Relaxed surfaces of NiO (Fm-3m)

Miller indices refer to the conventional cell with roughly a = 4.2 Å. A slab's termination, or an adsorbate's site, needn't be the most stable one. Unless it was free, the lattice is the bulk crystal's, which may come from another functional.

A (100) slab (8 Ni and 8 O atoms), relaxed in r2SCAN:
16
Lattice="2.9474 0 0 0 5.879 0 0 0 20.224" pbc="T T F"
Ni 1.474 1.452 7.023
O 0 2.925 7.013
Ni 1.474 4.392 7.023
O 0 5.864 7.013
Ni 0 0 9.063
O 1.474 1.471 9.074
Ni 0 2.939 9.063
O 1.474 4.411 9.074
O 0 0.007 11.15
O 0 2.946 11.15
Ni 1.474 1.478 11.161
Ni 1.474 4.418 11.161
Ni 0 0.025 13.201
O 1.474 1.492 13.211
Ni 0 2.965 13.201
O 1.474 4.432 13.211

A (100) slab with O added as an adsorbate (16 Ni and 17 O atoms, net moment 2 μB), relaxed in r2SCAN with the first 16 atoms held:
33
Lattice="-5.8948 0 0 -2.9474 -5.879 0 0 0 20.224" pbc="T T F"
Ni -7.369 -4.427 5.773
Ni -4.421 -4.427 5.773
O -5.895 -2.954 5.763
O -2.947 -2.954 5.763
Ni -4.421 -1.487 5.773
Ni -1.474 -1.487 5.773
O -5.895 -0.015 5.763
O -2.947 -0.015 5.763
O -7.369 -4.408 7.824
O -4.421 -4.408 7.824
Ni -5.895 -2.94 7.813
Ni -2.947 -2.94 7.813
O -4.421 -1.468 7.824
O -1.474 -1.468 7.824
Ni -2.947 0 7.813
Ni 0 0 7.813
O -5.891 -5.872 9.868
O -2.951 -5.872 9.868
Ni -7.368 -4.385 9.878
Ni -4.421 -4.375 9.942
O -5.899 -2.927 9.945
O -2.944 -2.927 9.946
Ni -4.421 -1.48 9.93
Ni -1.474 -1.449 9.865
O -7.371 -4.567 11.838
O -1.476 -1.297 11.813
Ni -5.897 -5.867 11.915
Ni -2.95 -5.866 11.916
O -4.422 -4.359 11.985
O -4.423 -1.502 11.971
Ni -5.958 -2.928 12.122
Ni -2.882 -2.929 12.118
O -1.458 -2.863 13.438

A (100) slab with O added as an adsorbate (16 Ni and 17 O atoms, net moment 2 μB), relaxed in r2SCAN with the first 16 atoms held:
33
Lattice="-5.8948 0 0 -2.9474 -5.879 0 0 0 20.224" pbc="T T F"
Ni -7.369 -4.427 5.773
Ni -4.421 -4.427 5.773
O -5.895 -2.954 5.763
O -2.947 -2.954 5.763
Ni -4.421 -1.487 5.773
Ni -1.474 -1.487 5.773
O -5.895 -0.015 5.763
O -2.947 -0.015 5.763
O -7.369 -4.408 7.824
O -4.421 -4.408 7.824
Ni -5.895 -2.94 7.813
Ni -2.947 -2.94 7.813
O -4.421 -1.468 7.824
O -1.474 -1.468 7.824
Ni -2.947 0 7.813
Ni 0 0 7.813
O -5.895 -5.873 9.895
O -2.947 -5.863 9.936
Ni -7.378 -4.406 9.897
Ni -4.412 -4.406 9.897
O -5.895 -2.937 9.896
O -2.947 -2.924 9.894
Ni -4.433 -1.447 9.906
Ni -1.461 -1.447 9.906
Ni -5.895 -5.855 11.936
O -7.362 -4.379 11.92
O -4.428 -4.379 11.919
Ni -5.895 -2.926 11.935
Ni -2.947 -2.919 11.932
O -4.415 -1.466 11.929
O -1.48 -1.466 11.929
Ni -2.947 -5.868 12.233
O -2.949 -5.833 13.914

A (100) slab with O added as an adsorbate (16 Ni and 17 O atoms), relaxed in r2SCAN with the first 16 atoms held:
33
Lattice="-5.8948 0 0 -2.9474 -5.879 0 0 0 20.224" pbc="T T F"
Ni -7.369 -4.427 5.773
Ni -4.421 -4.427 5.773
O -5.895 -2.954 5.763
O -2.947 -2.954 5.763
Ni -4.421 -1.487 5.773
Ni -1.474 -1.487 5.773
O -5.895 -0.015 5.763
O -2.947 -0.015 5.763
O -7.369 -4.408 7.824
O -4.421 -4.408 7.824
Ni -5.895 -2.94 7.813
Ni -2.947 -2.94 7.813
O -4.421 -1.468 7.824
O -1.474 -1.468 7.824
Ni -2.947 0 7.813
Ni 0 0 7.813
O -8.833 -5.874 9.868
O -5.896 -5.874 9.868
Ni -7.365 -4.379 9.944
Ni -4.417 -4.406 9.885
Ni -4.417 -1.469 9.892
Ni -1.47 -1.472 9.889
O -5.869 -2.943 9.952
O -2.966 -2.943 9.952
O -4.416 -4.817 11.863
O -1.468 -1.459 11.9
O -4.416 -1.337 11.933
Ni -5.814 -0.014 11.933
Ni -3.017 -0.014 11.934
O -7.363 -4.35 11.983
Ni -5.938 -2.768 12.074
Ni -2.894 -2.768 12.073
O -4.416 -3.706 12.803

A (100) slab with Cl added as an adsorbate (1 Cl, 16 Ni and 16 O atoms, net moment 1 μB), relaxed in r2SCAN with the first 16 atoms held:
33
Lattice="-5.8948 0 0 -2.9474 -5.879 0 0 0 20.224" pbc="T T F"
Ni -7.369 -4.427 5.773
Ni -4.421 -4.427 5.773
O -5.895 -2.954 5.763
O -2.947 -2.954 5.763
Ni -4.421 -1.487 5.773
Ni -1.474 -1.487 5.773
O -5.895 -0.015 5.763
O -2.947 -0.015 5.763
O -7.369 -4.408 7.824
O -4.421 -4.408 7.824
Ni -5.895 -2.94 7.813
Ni -2.947 -2.94 7.813
O -4.421 -1.468 7.824
O -1.474 -1.468 7.824
Ni -2.947 0 7.813
Ni 0 0 7.813
Ni -1.473 -1.463 9.838
Ni -7.369 -4.388 9.881
Ni -4.42 -4.385 9.948
O -5.919 -2.905 9.88
O -2.929 -2.912 9.881
Ni -4.42 -1.485 9.931
O -2.91 -0.018 9.862
O -0.026 -0.013 9.862
O -1.472 -1.41 11.673
O -7.366 -4.481 11.831
Ni -8.831 -5.872 11.94
Ni -5.898 -5.87 11.94
O -4.417 -1.457 11.944
O -4.417 -4.414 11.963
Ni -5.957 -2.941 12.133
Ni -2.874 -2.939 12.131
Cl -1.462 -2.69 14.105

A (100) slab with Cl added as an adsorbate (1 Cl, 16 Ni and 16 O atoms, net moment 1 μB), relaxed in r2SCAN with the first 16 atoms held:
33
Lattice="-5.8948 0 0 -2.9474 -5.879 0 0 0 20.224" pbc="T T F"
Ni -7.369 -4.427 5.773
Ni -4.421 -4.427 5.773
O -5.895 -2.954 5.763
O -2.947 -2.954 5.763
Ni -4.421 -1.487 5.773
Ni -1.474 -1.487 5.773
O -5.895 -0.015 5.763
O -2.947 -0.015 5.763
O -7.369 -4.408 7.824
O -4.421 -4.408 7.824
Ni -5.895 -2.94 7.813
Ni -2.947 -2.94 7.813
O -4.421 -1.468 7.824
O -1.474 -1.468 7.824
Ni -2.947 0 7.813
Ni 0 0 7.813
O -5.895 -5.873 9.891
Ni -7.365 -4.401 9.904
Ni -4.424 -4.401 9.903
O -5.895 -2.933 9.888
O -2.947 -2.93 9.889
Ni -4.416 -1.465 9.902
Ni -1.478 -1.465 9.902
O -2.947 -5.875 10.023
O -7.363 -4.381 11.908
O -4.424 -4.382 11.908
O -4.419 -1.455 11.903
O -1.477 -1.455 11.903
Ni -5.895 -5.855 11.964
Ni -2.947 -5.864 12.028
Ni -5.894 -2.895 11.958
Ni -2.947 -2.945 11.969
Cl -5.894 -0.002 14.166

A (100) slab (16 Ni and 16 O atoms), relaxed in r2SCAN with the first 16 atoms held:
32
Lattice="-5.8948 0 0 -2.9474 -5.879 0 0 0 20.224" pbc="T T F"
Ni -7.369 -4.427 5.773
Ni -4.421 -4.427 5.773
O -5.895 -2.954 5.763
O -2.947 -2.954 5.763
Ni -4.421 -1.487 5.773
Ni -1.474 -1.487 5.773
O -5.895 -0.015 5.763
O -2.947 -0.015 5.763
O -7.369 -4.408 7.824
O -4.421 -4.408 7.824
Ni -5.895 -2.94 7.813
Ni -2.947 -2.94 7.813
O -4.421 -1.468 7.824
O -1.474 -1.468 7.824
Ni -2.947 0 7.813
Ni 0 0 7.813
O -5.895 -5.871 9.899
O -2.947 -5.871 9.898
Ni -7.368 -4.399 9.91
Ni -4.421 -4.399 9.91
O -5.895 -2.932 9.899
O -2.947 -2.932 9.898
Ni -4.421 -1.46 9.91
Ni -1.474 -1.46 9.91
Ni -5.895 -5.85 11.949
Ni -2.947 -5.85 11.949
Ni -5.895 -2.91 11.949
Ni -2.947 -2.91 11.949
O -7.369 -4.384 11.959
O -4.421 -4.384 11.959
O -4.421 -1.445 11.959
O -1.474 -1.445 11.959
